Relaxed point defects in Zr4AlC2 (Cmcm)

Each is one defect in a periodic cell, named by the atoms that it adds and removes. Nearby atoms may have rearranged, and its site needn't be the most stable one. Unless it was free, the lattice is the bulk crystal's, which may come from another functional.

One interstitial H atom (Al10C20HZr40), relaxed in PBEsol with the lattice free:
71
Lattice="8.4775 -5.6661 0 16.955 0 0 0 0.0001 11.8923" pbc="T T T"
C 5.087 -1.52 0.696
C 8.485 -1.516 0.699
C 11.864 -1.516 0.699
C 15.262 -1.52 0.696
C 18.652 -1.521 0.701
Zr 10.175 -2.957 1.224
Zr 6.788 -2.931 1.226
Zr 13.562 -2.931 1.226
Zr 16.955 -2.943 1.232
Zr 20.349 -2.943 1.232
Al 8.461 -4.412 2.957
Al 11.888 -4.412 2.957
Al 15.231 -4.382 2.957
Al 18.652 -4.396 2.957
Al 22.073 -4.382 2.957
H 10.175 -1.875 2.957
Zr 1.697 -0.892 2.957
Zr 5.091 -0.903 2.957
Zr 8.453 -0.866 2.957
Zr 11.896 -0.866 2.957
Zr 15.258 -0.903 2.957
Zr 10.175 -2.957 4.691
Zr 6.787 -2.931 4.688
Zr 13.562 -2.931 4.688
Zr 16.955 -2.942 4.683
Zr 20.349 -2.942 4.683
C 5.087 -1.519 5.219
C 8.485 -1.516 5.215
C 11.864 -1.516 5.215
C 15.262 -1.519 5.219
C 18.652 -1.52 5.213
Zr 8.479 -5.643 5.93
Zr 11.87 -5.643 5.93
Zr 15.261 -5.641 5.928
Zr 18.652 -5.638 5.935
Zr 22.044 -5.641 5.928
C 6.786 -4.106 6.646
C 13.563 -4.106 6.646
C 16.955 -4.104 6.644
C 20.349 -4.104 6.644
C 10.175 -4.116 6.659
Zr 5.089 -2.682 7.179
Zr 8.482 -2.686 7.178
Zr 11.867 -2.686 7.178
Zr 15.26 -2.682 7.179
Zr 18.652 -2.683 7.175
Zr 10.175 -4.735 8.903
Zr 13.567 -4.732 8.903
Zr 16.956 -4.726 8.903
Zr 20.348 -4.726 8.903
Zr 23.737 -4.731 8.903
Al 3.393 -1.225 8.903
Al 6.789 -1.223 8.903
Al 10.175 -1.221 8.904
Al 13.56 -1.223 8.903
Al 16.956 -1.225 8.903
Zr 5.089 -2.683 10.628
Zr 8.482 -2.686 10.629
Zr 11.867 -2.686 10.629
Zr 15.26 -2.683 10.628
Zr 18.652 -2.684 10.632
C 10.175 -4.116 11.148
C 6.786 -4.106 11.161
C 13.563 -4.106 11.161
C 16.955 -4.104 11.162
C 20.349 -4.104 11.162
Zr 8.479 -5.643 11.877
Zr 11.87 -5.643 11.877
Zr 15.261 -5.641 11.878
Zr 18.652 -5.638 11.872
Zr 22.044 -5.641 11.878
